Relaxed structures from a DFT study of Ti on Al's site next to interstitial H in AlN (P63mc)

They can include metastable forms and reference structures, such as a clean host or a free molecule. Learned potentials proposed many of the starting structures, and made any amorphous part.

A periodic cell (Al149HN150Ti, charge +2), relaxed in DD-r2SCAN (23.6% exact exchange):
301
Lattice="15.468 0 0 -7.734 13.3956 0 0 0 14.8518" pbc="T T T"
Al 1.536 9.782 0.007
Al 4.652 9.778 0.005
Al 7.741 9.819 -0.001
Al -6.179 12.503 -0.001
Al -3.107 12.504 -0.001
Al 6.235 12.514 0.006
H 9.226 0.701 1.55
N 9.285 1.683 1.84
N 0.006 1.79 1.887
N 3.084 1.791 1.887
N 6.158 1.796 1.889
N 12.401 1.795 1.887
N 7.735 4.44 1.882
N 10.82 4.435 1.883
N -1.545 4.469 1.888
N 1.545 4.47 1.888
N 4.635 4.47 1.887
N -3.096 7.137 1.888
N 0 7.148 1.889
N 3.091 7.15 1.888
N 6.187 7.138 1.888
N 9.28 7.133 1.887
N -4.641 9.82 1.889
N -1.545 9.825 1.889
N 1.546 9.832 1.89
N 4.64 9.822 1.888
N 7.733 9.82 1.889
N -6.187 12.502 1.89
N -3.094 12.505 1.892
N 0.005 12.53 1.892
N 3.091 12.523 1.875
N 6.189 12.504 1.89
Al 1.547 0.893 2.477
Al 4.606 0.893 2.48
Al 13.954 0.895 2.486
Al 0.005 3.577 2.476
Al 3.087 3.576 2.476
Al 6.165 3.582 2.482
Al 9.274 3.61 2.483
Al 12.392 3.586 2.485
Al 7.733 6.249 2.474
Al 10.827 6.249 2.473
Al -1.544 6.255 2.477
Al 1.545 6.253 2.477
Al 4.635 6.253 2.476
Al -3.098 8.926 2.475
Al -0.006 8.925 2.482
Al 3.093 8.925 2.484
Al 6.195 8.921 2.48
Al 9.282 8.924 2.474
Al -4.644 11.604 2.477
Al -1.564 11.599 2.481
Al 1.522 11.59 2.503
Al 4.675 11.586 2.49
Al 7.745 11.602 2.481
Al 7.586 0.876 2.563
Al 10.952 0.898 2.552
N 9.279 3.542 4.344
N 1.545 0.891 4.365
N 4.638 0.893 4.368
N 7.723 0.895 4.397
N 10.835 0.891 4.388
N 13.92 0.892 4.37
N -0.001 3.571 4.365
N 3.092 3.572 4.365
N 6.183 3.569 4.368
N 12.375 3.566 4.368
N 7.735 6.239 4.361
N 10.825 6.238 4.36
N -1.547 6.251 4.365
N 1.546 6.253 4.365
N 4.639 6.252 4.364
N -3.094 8.927 4.363
N 0.001 8.934 4.368
N 3.092 8.935 4.369
N 6.186 8.928 4.366
N 9.28 8.924 4.363
N -4.641 11.607 4.365
N -1.543 11.612 4.366
N 1.548 11.617 4.374
N 4.636 11.612 4.365
N 7.732 11.607 4.367
Al -3.095 7.141 4.95
Al 9.28 7.14 4.949
Al 0.006 1.789 4.957
Al 3.087 1.788 4.955
Al 6.163 1.796 4.983
Al 9.278 1.779 4.984
Al 12.393 1.794 4.983
Al -1.541 4.469 4.955
Al 1.546 4.467 4.952
Al 4.633 4.469 4.955
Al 7.728 4.46 4.955
Al 10.83 4.46 4.955
Al 0 7.144 4.953
Al 3.092 7.143 4.954
Al 6.187 7.139 4.951
Al -4.642 9.82 4.951
Al -1.551 9.819 4.955
Al 1.546 9.817 4.964
Al 4.642 9.817 4.96
Al 7.736 9.819 4.953
Al -6.186 12.501 4.954
Al -3.099 12.501 4.956
Al -0.007 12.491 4.981
Al 3.097 12.492 4.983
Al 6.193 12.501 4.962
N -0.001 1.786 6.844
N 3.092 1.786 6.843
N -1.548 4.465 6.842
N 1.546 4.466 6.841
N 4.64 4.465 6.842
N 7.737 4.459 6.84
N 10.823 4.459 6.84
N -3.096 7.142 6.838
N -0.001 7.146 6.842
N 3.093 7.146 6.842
N 6.188 7.142 6.839
N 9.28 7.141 6.837
N -4.641 9.822 6.84
N -1.548 9.824 6.842
N 4.64 9.825 6.847
N 7.734 9.822 6.841
N -6.188 12.502 6.842
N -3.094 12.502 6.844
N 6.185 12.501 6.849
N 6.184 1.786 6.858
N 9.282 1.782 6.859
N 12.374 1.784 6.86
N 1.546 9.827 6.85
N 0.001 12.502 6.86
N 3.094 12.502 6.862
Al 1.547 0.892 7.428
Al 4.632 0.891 7.434
Al 7.728 0.893 7.444
Al 10.83 0.892 7.45
Al 13.928 0.892 7.435
Al 0.001 3.574 7.427
Al 3.091 3.573 7.428
Al 6.183 3.576 7.433
Al 9.28 3.574 7.44
Al 12.376 3.578 7.432
Al -1.548 6.253 7.425
Al 1.546 6.251 7.426
Al 4.639 6.252 7.426
Al 7.735 6.251 7.424
Al 10.826 6.252 7.424
Al -3.097 8.928 7.425
Al -0.004 8.928 7.429
Al 3.094 8.927 7.43
Al 6.19 8.927 7.426
Al 9.281 8.928 7.424
Al -4.642 11.606 7.426
Al -1.554 11.605 7.434
Al 1.546 11.606 7.445
Al 4.645 11.606 7.441
Al 7.738 11.606 7.427
N 1.547 0.892 9.318
N 4.637 0.892 9.322
N 7.732 0.895 9.333
N 10.827 0.893 9.345
N 13.924 0.893 9.323
N 0 3.573 9.317
N 3.093 3.573 9.317
N 6.185 3.575 9.32
N 9.28 3.574 9.329
N 12.375 3.576 9.32
N -1.548 6.253 9.315
N 1.546 6.252 9.317
N 4.64 6.252 9.316
N 7.734 6.252 9.314
N 10.827 6.252 9.314
N -3.094 8.93 9.315
N -0.002 8.931 9.319
N 3.093 8.93 9.321
N 6.188 8.929 9.317
N 9.281 8.929 9.315
N -4.641 11.608 9.316
N -1.55 11.609 9.323
N 1.547 11.61 9.339
N 4.641 11.61 9.336
N 7.735 11.608 9.318
Al 0.006 1.79 9.901
Al 3.09 1.788 9.901
Al 6.177 1.791 9.9
Al 9.274 1.793 9.905
Al 12.386 1.794 9.896
Al -1.542 4.47 9.899
Al 1.547 4.467 9.899
Al 4.636 4.468 9.9
Al 7.727 4.472 9.898
Al 10.832 4.473 9.898
Al -3.094 7.146 9.897
Al -0.001 7.143 9.898
Al 3.092 7.141 9.899
Al 6.187 7.143 9.897
Al 9.281 7.145 9.897
Al -4.641 9.822 9.898
Al -1.551 9.82 9.9
Al 1.544 9.813 9.899
Al 4.643 9.813 9.897
Al 7.737 9.821 9.898
Al -6.185 12.502 9.899
Al -3.1 12.502 9.902
Al -0.01 12.501 9.899
Al 3.095 12.499 9.906
Al 6.198 12.504 9.898
N 0.003 1.789 11.793
N 3.092 1.788 11.793
N 6.18 1.79 11.793
N 9.276 1.795 11.813
N 12.385 1.793 11.792
N -1.543 4.469 11.79
N 1.547 4.467 11.791
N 4.637 4.467 11.792
N 7.726 4.472 11.789
N 10.833 4.472 11.79
N -3.093 7.146 11.79
N 0 7.145 11.791
N 3.092 7.145 11.792
N 6.185 7.144 11.79
N 9.28 7.144 11.791
N -4.641 9.824 11.791
N -1.548 9.824 11.794
N 1.546 9.819 11.796
N 4.641 9.817 11.794
N 7.734 9.823 11.792
N -6.186 12.503 11.791
N -3.096 12.504 11.794
N -0.007 12.503 11.798
N 3.095 12.501 11.829
N 6.194 12.505 11.795
Al 10.84 0.913 12.316
Al 9.278 3.604 12.345
Al 1.528 11.597 12.332
Al 4.665 11.595 12.329
Al 1.549 0.893 12.372
Al 4.631 0.894 12.372
Al 7.714 0.894 12.354
Al 13.934 0.897 12.368
Al 0.003 3.576 12.372
Al 3.091 3.574 12.373
Al 6.179 3.578 12.369
Al 12.382 3.586 12.367
Al -1.546 6.255 12.371
Al 1.545 6.25 12.372
Al 4.639 6.252 12.372
Al 7.732 6.259 12.37
Al 10.83 6.261 12.371
Al -3.097 8.93 12.373
Al -0.007 8.924 12.371
Al 3.093 8.922 12.37
Al 6.194 8.924 12.37
Al 9.283 8.93 12.372
Al -4.643 11.608 12.373
Al -1.561 11.605 12.37
Al 7.745 11.606 12.371
N 10.833 0.934 14.249
N 9.279 3.611 14.249
N 1.547 0.891 14.265
N 4.638 0.893 14.267
N 7.731 0.9 14.261
N 13.924 0.893 14.266
N 0 3.574 14.266
N 3.092 3.574 14.266
N 6.185 3.575 14.265
N 12.378 3.582 14.263
N -1.548 6.255 14.264
N 1.545 6.254 14.265
N 4.64 6.254 14.265
N 7.733 6.256 14.265
N 10.83 6.256 14.266
N -3.095 8.931 14.266
N -0.006 8.929 14.266
N 3.092 8.934 14.268
N 6.193 8.926 14.265
N 9.282 8.929 14.265
N -4.641 11.607 14.266
N -1.556 11.609 14.268
N 1.52 11.601 14.264
N 4.672 11.592 14.258
N 7.743 11.606 14.265
Al 9.256 1.85 14.697
Al 0.013 1.794 14.848
Al 3.088 1.79 14.847
Al 6.167 1.797 14.843
Al 12.417 1.821 14.85
Al -1.537 4.477 14.848
Al 1.547 4.468 14.849
Al 4.632 4.469 14.847
Al 7.718 4.482 14.839
Al 10.838 4.483 14.839
Al -3.092 7.148 14.848
Al -0.003 7.139 14.85
Al 3.091 7.136 14.85
Al 6.187 7.14 14.849
Al 9.281 7.147 14.847
Al -4.641 9.822 14.849
Al -1.555 9.818 14.85
Al -0.049 12.513 14.846
Ti 3.104 12.5 14.792

A periodic cell (Al149HN150Ti), relaxed in DD-r2SCAN (23.6% exact exchange):
301
Lattice="15.468 0 0 -7.734 13.3956 0 0 0 14.8518" pbc="T T T"
Al 0.005 1.793 0
Al 3.092 1.787 0
Al 6.18 1.793 0
Al 9.272 1.798 0.003
Al 12.38 1.798 0.003
Al -1.544 4.473 0
Al 1.545 4.462 0
Al 4.639 4.462 0
Al 7.728 4.473 0
Al 10.826 4.47 0.001
Al -3.092 7.147 0.001
Al 9.277 7.147 0.001
Al 0.008 7.154 0.001
Al 6.177 7.154 0.001
Al -4.642 9.823 -0.001
Al -1.534 9.822 0
Al 1.617 9.841 0.027
Al 4.567 9.841 0.027
Al 7.718 9.822 0
Al -6.179 12.504 0.001
Al -3.104 12.504 0.001
H 3.092 10.776 0.598
N -0.001 1.786 1.892
N 3.092 1.785 1.891
N 6.186 1.786 1.892
N 9.275 1.795 1.894
N 12.378 1.795 1.894
N -1.546 4.466 1.891
N 1.546 4.462 1.892
N 4.639 4.462 1.892
N 7.731 4.466 1.891
N 10.826 4.467 1.893
N -3.095 7.145 1.892
N -0.004 7.138 1.894
N 3.092 7.141 1.89
N 6.188 7.138 1.894
N 9.28 7.145 1.893
N -4.642 9.824 1.89
N -1.552 9.824 1.894
N 1.524 9.805 1.934
N 4.661 9.805 1.934
N 7.736 9.824 1.894
N -6.188 12.503 1.892
N -3.096 12.503 1.892
N 0 12.502 1.887
N 3.092 12.535 1.939
N 6.184 12.502 1.887
Al 1.546 0.893 2.476
Al 4.638 0.893 2.476
Al 7.732 0.894 2.478
Al 10.826 0.93 2.489
Al 13.92 0.894 2.478
Al -0.001 3.573 2.476
Al 3.092 3.571 2.475
Al 6.186 3.573 2.476
Al 9.277 3.58 2.477
Al 12.376 3.58 2.477
Al 1.545 6.25 2.475
Al 4.639 6.25 2.475
Al -1.549 6.251 2.476
Al 7.733 6.251 2.476
Al 10.826 6.254 2.476
Al -3.097 8.931 2.474
Al -0.015 8.919 2.486
Al 3.092 8.924 2.493
Al 6.199 8.919 2.486
Al 9.282 8.931 2.475
Al -4.642 11.609 2.476
Al -1.551 11.607 2.477
Al 1.532 11.593 2.5
Al 4.653 11.593 2.5
Al 7.735 11.607 2.477
N 1.546 0.893 4.366
N 4.639 0.893 4.366
N 7.733 0.893 4.368
N 10.826 0.902 4.376
N 13.919 0.893 4.368
N -0.002 3.572 4.367
N 3.092 3.571 4.366
N 6.187 3.572 4.367
N 9.279 3.574 4.368
N 12.373 3.574 4.368
N -1.55 6.25 4.367
N 1.545 6.25 4.367
N 4.64 6.25 4.367
N 7.735 6.25 4.367
N 10.826 6.252 4.368
N -3.097 8.93 4.366
N -0.009 8.926 4.378
N 3.092 8.926 4.382
N 6.194 8.926 4.378
N 9.281 8.93 4.366
N -4.642 11.609 4.367
N -1.548 11.61 4.368
N 1.543 11.611 4.381
N 4.641 11.611 4.381
N 7.732 11.61 4.368
Al 1.545 4.464 4.95
Al 4.639 4.464 4.95
Al -6.187 12.503 4.95
Al -3.096 12.503 4.95
Al 0 1.787 4.95
Al 3.092 1.786 4.95
Al 6.185 1.787 4.95
Al 9.277 1.791 4.956
Al 12.375 1.791 4.956
Al -1.548 4.466 4.952
Al 7.732 4.466 4.952
Al 10.826 4.467 4.953
Al -3.095 7.145 4.952
Al -0.003 7.14 4.953
Al 3.092 7.139 4.954
Al 6.188 7.14 4.953
Al 9.28 7.145 4.952
Al -4.642 9.823 4.952
Al -1.552 9.822 4.953
Al 1.541 9.818 4.954
Al 4.643 9.818 4.954
Al 7.737 9.822 4.953
Al -0.005 12.505 4.958
Al 3.092 12.508 4.955
Al 6.19 12.505 4.958
N 0 1.787 6.84
N 3.092 1.786 6.841
N 6.185 1.787 6.84
N 9.279 1.788 6.845
N 12.373 1.788 6.845
N -1.548 4.465 6.843
N 1.545 4.463 6.84
N 4.639 4.463 6.84
N 7.733 4.465 6.843
N 10.826 4.466 6.844
N -3.095 7.145 6.843
N -0.003 7.141 6.842
N 3.092 7.139 6.842
N 6.187 7.141 6.842
N 9.28 7.145 6.843
N -4.642 9.823 6.843
N -1.552 9.824 6.842
N 1.543 9.824 6.845
N 4.641 9.824 6.845
N 7.736 9.824 6.842
N -6.187 12.503 6.84
N -3.096 12.503 6.84
N -0.004 12.504 6.847
N 3.092 12.505 6.846
N 6.188 12.504 6.847
Al 1.546 0.893 7.425
Al 4.638 0.893 7.425
Al 7.731 0.897 7.425
Al 10.826 0.896 7.428
Al 13.921 0.897 7.425
Al -0.001 3.573 7.426
Al 3.092 3.572 7.425
Al 6.186 3.573 7.426
Al 9.279 3.575 7.429
Al 12.373 3.575 7.429
Al 1.543 6.249 7.424
Al 4.641 6.249 7.424
Al -1.549 6.251 7.428
Al 7.733 6.251 7.428
Al 10.826 6.252 7.428
Al -3.096 8.93 7.429
Al -0.005 8.928 7.422
Al 3.092 8.927 7.419
Al 6.19 8.928 7.422
Al 9.28 8.93 7.429
Al -4.642 11.609 7.425
Al -1.552 11.608 7.424
Al 1.545 11.61 7.425
Al 4.64 11.61 7.425
Al 7.737 11.608 7.424
N 1.546 0.893 9.315
N 4.639 0.893 9.315
N 7.731 0.899 9.313
N 10.826 0.895 9.32
N 13.921 0.899 9.313
N -0.002 3.573 9.316
N 3.092 3.572 9.315
N 6.186 3.573 9.316
N 9.28 3.574 9.32
N 12.373 3.574 9.32
N 1.542 6.249 9.312
N 4.643 6.249 9.312
N -1.549 6.252 9.319
N 7.733 6.252 9.319
N 10.826 6.252 9.319
N -3.095 8.93 9.319
N -0.005 8.928 9.31
N 3.092 8.925 9.306
N 6.19 8.928 9.31
N 9.28 8.93 9.319
N -4.642 11.609 9.315
N -1.554 11.607 9.312
N 1.544 11.612 9.319
N 4.64 11.612 9.319
N 7.738 11.607 9.312
Al 0.001 1.789 9.9
Al 3.092 1.787 9.9
Al 6.184 1.789 9.9
Al 9.278 1.789 9.901
Al 12.375 1.789 9.901
Al -1.547 4.467 9.903
Al 1.545 4.465 9.9
Al 4.639 4.465 9.9
Al 7.732 4.467 9.903
Al 10.826 4.467 9.904
Al -3.095 7.145 9.904
Al -0.001 7.145 9.903
Al 3.092 7.137 9.889
Al 6.186 7.145 9.903
Al 9.279 7.145 9.904
Al -4.642 9.823 9.903
Al -1.547 9.822 9.903
Al 1.544 9.815 9.885
Al 4.641 9.815 9.885
Al 7.732 9.822 9.903
Al -6.186 12.503 9.899
Al -3.097 12.503 9.899
Al -0.012 12.508 9.884
Al 3.092 12.505 9.896
Al 6.197 12.508 9.884
N 0.002 1.789 11.791
N 3.092 1.787 11.791
N 6.183 1.789 11.791
N 9.278 1.787 11.794
N 12.375 1.787 11.794
N -1.547 4.467 11.794
N 1.545 4.463 11.79
N 4.639 4.463 11.79
N 7.732 4.467 11.794
N 10.826 4.466 11.795
N -3.094 7.145 11.794
N 0.001 7.147 11.794
N 3.092 7.128 11.771
N 6.184 7.147 11.794
N 9.279 7.145 11.794
N -4.642 9.823 11.795
N -1.543 9.823 11.795
N 1.546 9.817 11.769
N 4.638 9.817 11.769
N 7.728 9.823 11.795
N -6.185 12.504 11.789
N -3.099 12.504 11.789
N -0.021 12.513 11.767
N 3.092 12.502 11.802
N 6.205 12.513 11.767
Al 1.516 11.605 12.31
Al 4.669 11.605 12.31
Al 1.547 0.894 12.375
Al 4.637 0.894 12.375
Al 7.727 0.897 12.372
Al 10.826 0.901 12.377
Al 13.925 0.897 12.372
Al 0 3.574 12.376
Al 3.092 3.572 12.375
Al 6.185 3.574 12.376
Al 9.278 3.576 12.379
Al 12.374 3.576 12.379
Al 1.546 6.249 12.374
Al 4.638 6.249 12.374
Al -1.545 6.255 12.379
Al 7.73 6.255 12.379
Al 10.826 6.254 12.379
Al -3.092 8.931 12.379
Al 0.008 8.933 12.391
Al 3.092 8.912 12.352
Al 6.176 8.933 12.391
Al 9.277 8.931 12.379
Al -4.642 11.609 12.376
Al -1.556 11.61 12.372
Al 7.74 11.61 12.372
N 3.092 8.861 14.216
N 1.442 11.616 14.186
N 4.743 11.616 14.186
N 1.547 0.894 14.267
N 4.637 0.894 14.267
N 7.725 0.904 14.265
N 10.826 0.919 14.274
N 13.927 0.904 14.265
N -0.001 3.573 14.268
N 3.092 3.57 14.267
N 6.186 3.573 14.268
N 9.276 3.581 14.269
N 12.377 3.581 14.269
N 1.541 6.238 14.266
N 4.643 6.238 14.266
N -1.544 6.258 14.269
N 7.728 6.258 14.269
N 10.826 6.255 14.27
N -3.09 8.933 14.27
N 0.024 8.942 14.281
N 6.16 8.942 14.281
N 9.275 8.933 14.27
N -4.642 11.609 14.267
N -1.568 11.611 14.264
N 7.753 11.611 14.264
Al 3.092 7.122 14.844
Ti 3.092 12.36 14.834
Al -0.048 12.52 14.847
Al 6.233 12.52 14.847

A periodic cell (Al149HN150Ti, charge -1, net moment 1 μB), relaxed in DD-r2SCAN (23.6% exact exchange):
301
Lattice="15.468 0 0 -7.734 13.3956 0 0 0 14.8518" pbc="T T T"
Al 0.003 1.794 0.001
Al 3.093 1.789 0.002
Al 6.183 1.794 0.001
Al -1.542 4.474 0.001
Al 1.545 4.462 0.002
Al 4.64 4.462 0.002
Al 7.728 4.474 0.001
Al -3.091 7.147 0.001
Al 9.276 7.147 0.001
Al 0.011 7.156 0.002
Al 6.175 7.156 0.002
Al -4.641 9.824 0
Al -1.528 9.825 -0.001
Al 7.714 9.825 -0.001
Al 1.636 9.866 0.022
Al 4.55 9.866 0.022
Al -6.173 12.505 0.005
Al -3.11 12.505 0.005
H 3.093 10.733 0.553
N 0.001 1.786 1.895
N 3.093 1.786 1.894
N 6.185 1.786 1.895
N 9.276 1.794 1.894
N 12.378 1.794 1.894
N -1.546 4.466 1.894
N 1.547 4.462 1.894
N 4.639 4.462 1.894
N 7.731 4.466 1.894
N 10.827 4.467 1.892
N -3.095 7.144 1.894
N -0.004 7.135 1.897
N 3.093 7.138 1.891
N 6.19 7.135 1.897
N 9.281 7.144 1.894
N -4.641 9.824 1.892
N -1.554 9.823 1.896
N 1.52 9.798 1.94
N 4.665 9.798 1.94
N 7.74 9.823 1.896
N -6.184 12.505 1.897
N -3.098 12.505 1.897
N -0.007 12.502 1.896
N 6.193 12.502 1.896
N 3.093 12.521 2.023
Al 1.546 0.894 2.477
Al 4.64 0.894 2.477
Al 7.737 0.891 2.475
Al 10.827 0.904 2.485
Al 13.916 0.891 2.475
Al -0.001 3.572 2.476
Al 3.093 3.572 2.476
Al 6.187 3.572 2.476
Al 9.279 3.573 2.474
Al 12.375 3.573 2.474
Al -1.548 6.249 2.476
Al 7.734 6.249 2.476
Al 1.546 6.251 2.474
Al 4.64 6.251 2.474
Al 10.827 6.251 2.475
Al -3.096 8.931 2.474
Al -0.012 8.92 2.483
Al 3.093 8.93 2.487
Al 6.198 8.92 2.483
Al 9.282 8.931 2.474
Al -4.641 11.608 2.479
Al -1.548 11.607 2.478
Al 1.548 11.596 2.498
Al 4.638 11.596 2.498
Al 7.734 11.607 2.478
N 1.547 0.893 4.368
N 4.639 0.893 4.368
N 7.733 0.894 4.37
N 10.827 0.914 4.386
N 13.921 0.894 4.37
N -0.001 3.572 4.368
N 3.093 3.571 4.368
N 6.187 3.572 4.368
N 9.279 3.576 4.368
N 12.375 3.576 4.368
N -1.551 6.249 4.368
N 1.545 6.248 4.368
N 4.641 6.248 4.368
N 7.736 6.249 4.368
N 10.827 6.252 4.368
N -3.098 8.929 4.367
N -0.012 8.922 4.379
N 3.093 8.924 4.383
N 6.198 8.922 4.379
N 9.284 8.929 4.367
N -4.641 11.608 4.37
N -1.552 11.609 4.371
N 1.532 11.605 4.392
N 4.653 11.605 4.392
N 7.738 11.609 4.371
Al -0.001 1.786 4.949
Al 6.187 1.786 4.949
Al 1.546 4.464 4.949
Al 4.64 4.464 4.949
Al 10.827 4.466 4.95
Al 3.093 12.507 4.929
Al 3.093 1.786 4.951
Al 9.28 1.791 4.954
Al 12.374 1.791 4.954
Al -1.548 4.466 4.951
Al 7.734 4.466 4.951
Al -3.095 7.144 4.951
Al -0.004 7.14 4.951
Al 3.093 7.14 4.951
Al 6.189 7.14 4.951
Al 9.281 7.144 4.951
Al -4.641 9.822 4.952
Al -1.552 9.821 4.952
Al 1.54 9.817 4.95
Al 4.646 9.817 4.95
Al 7.738 9.821 4.952
Al -6.186 12.502 4.95
Al -3.096 12.502 4.95
Al -0.005 12.502 4.956
Al 6.191 12.502 4.956
N 0.002 1.788 6.839
N 3.093 1.786 6.841
N 6.183 1.788 6.839
N 9.278 1.79 6.845
N 12.376 1.79 6.845
N -1.547 4.466 6.842
N 1.546 4.463 6.84
N 4.64 4.463 6.84
N 7.733 4.466 6.842
N 10.827 4.467 6.842
N -3.095 7.144 6.844
N -0.003 7.14 6.841
N 3.093 7.137 6.841
N 6.188 7.14 6.841
N 9.281 7.144 6.844
N -4.641 9.822 6.844
N -1.552 9.822 6.841
N 1.543 9.82 6.843
N 4.643 9.82 6.844
N 7.738 9.822 6.841
N -6.185 12.504 6.841
N -3.097 12.504 6.841
N -0.006 12.505 6.846
N 3.093 12.505 6.833
N 6.192 12.505 6.846
Al 1.546 0.893 7.425
Al 4.639 0.893 7.425
Al 7.731 0.896 7.421
Al 10.827 0.891 7.421
Al 13.923 0.896 7.421
Al -0.001 3.572 7.425
Al 3.093 3.572 7.425
Al 6.187 3.572 7.425
Al 9.28 3.574 7.427
Al 12.374 3.574 7.427
Al 1.544 6.249 7.423
Al 4.642 6.249 7.423
Al -1.548 6.251 7.428
Al 7.734 6.251 7.428
Al 10.827 6.252 7.429
Al -3.095 8.93 7.43
Al -0.004 8.928 7.421
Al 3.093 8.927 7.416
Al 6.19 8.928 7.421
Al 9.281 8.93 7.43
Al -4.641 11.609 7.426
Al -1.551 11.607 7.423
Al 1.548 11.611 7.417
Al 4.637 11.611 7.417
Al 7.737 11.607 7.423
N 1.547 0.894 9.315
N 4.639 0.894 9.315
N 7.729 0.9 9.306
N 10.827 0.892 9.316
N 13.925 0.9 9.306
N -0.001 3.573 9.315
N 3.093 3.572 9.315
N 6.187 3.573 9.315
N 9.28 3.576 9.315
N 12.373 3.576 9.315
N 1.541 6.248 9.31
N 4.645 6.248 9.31
N -1.548 6.252 9.318
N 7.734 6.252 9.318
N 10.827 6.252 9.319
N -3.095 8.93 9.321
N -0.006 8.928 9.307
N 3.093 8.924 9.301
N 6.192 8.928 9.307
N 9.281 8.93 9.321
N -4.641 11.608 9.316
N -1.555 11.606 9.309
N 1.546 11.613 9.311
N 4.64 11.613 9.311
N 7.74 11.606 9.309
Al 0 1.788 9.901
Al 3.093 1.786 9.901
Al 6.186 1.788 9.901
Al 9.278 1.787 9.896
Al 12.376 1.787 9.896
Al -1.547 4.467 9.903
Al 1.545 4.465 9.901
Al 4.64 4.465 9.901
Al 7.733 4.467 9.903
Al 10.827 4.466 9.905
Al -3.094 7.145 9.906
Al 0 7.147 9.904
Al 3.093 7.137 9.887
Al 6.186 7.147 9.904
Al 9.28 7.145 9.906
Al -4.641 9.823 9.906
Al -1.545 9.823 9.906
Al 1.545 9.818 9.884
Al 4.641 9.818 9.884
Al 7.73 9.823 9.906
Al -6.187 12.502 9.9
Al -3.095 12.502 9.9
Al -0.01 12.508 9.881
Al 3.093 12.502 9.909
Al 6.195 12.508 9.881
N 0.004 1.79 11.79
N 3.093 1.787 11.791
N 6.181 1.79 11.79
N 9.271 1.791 11.778
N 12.383 1.791 11.778
N -1.545 4.469 11.792
N 1.546 4.462 11.789
N 4.64 4.462 11.789
N 7.731 4.469 11.792
N 10.827 4.466 11.794
N -3.094 7.145 11.795
N 0.002 7.147 11.793
N 3.093 7.123 11.764
N 6.184 7.147 11.793
N 9.279 7.145 11.795
N -4.641 9.823 11.796
N -1.542 9.824 11.797
N 1.546 9.814 11.76
N 4.639 9.814 11.76
N 7.728 9.824 11.797
N -6.182 12.505 11.788
N -3.1 12.505 11.788
N -0.027 12.517 11.756
N 3.093 12.497 11.814
N 6.213 12.517 11.756
Al 3.093 8.912 12.348
Al 1.505 11.602 12.336
Al 4.681 11.602 12.336
Al 1.547 0.894 12.377
Al 4.639 0.894 12.377
Al 7.731 0.895 12.373
Al 10.827 0.91 12.38
Al 13.923 0.895 12.373
Al 0 3.574 12.378
Al 3.093 3.573 12.376
Al 6.186 3.574 12.378
Al 9.278 3.572 12.38
Al 12.376 3.572 12.38
Al 1.548 6.25 12.376
Al 4.638 6.25 12.376
Al -1.543 6.256 12.382
Al 7.729 6.256 12.382
Al 10.827 6.253 12.381
Al -3.09 8.932 12.383
Al 0.014 8.936 12.399
Al 6.172 8.936 12.399
Al 9.276 8.932 12.383
Al -4.641 11.611 12.379
Al -1.553 11.613 12.378
Al 7.739 11.613 12.378
N 10.827 0.995 14.23
N 3.093 8.838 14.199
N 1.354 11.595 14.177
N 4.832 11.595 14.177
N 1.55 0.897 14.27
N 4.636 0.897 14.27
N 7.72 0.91 14.266
N 13.934 0.91 14.266
N 0.002 3.575 14.268
N 3.093 3.57 14.268
N 6.184 3.575 14.268
N 9.269 3.593 14.269
N 12.385 3.593 14.269
N 1.541 6.233 14.266
N 4.645 6.233 14.266
N -1.542 6.259 14.271
N 7.728 6.259 14.271
N 10.827 6.257 14.271
N -3.09 8.932 14.272
N 0.023 8.934 14.285
N 6.163 8.934 14.285
N 9.276 8.932 14.272
N -4.641 11.609 14.268
N -1.592 11.613 14.267
N 7.778 11.613 14.267
Al 9.285 1.797 14.848
Al 12.368 1.797 14.848
Al 10.827 4.467 14.849
Al 3.093 7.121 14.842
Ti 3.093 12.347 14.797
Al -0.06 12.518 14.85
Al 6.246 12.518 14.85
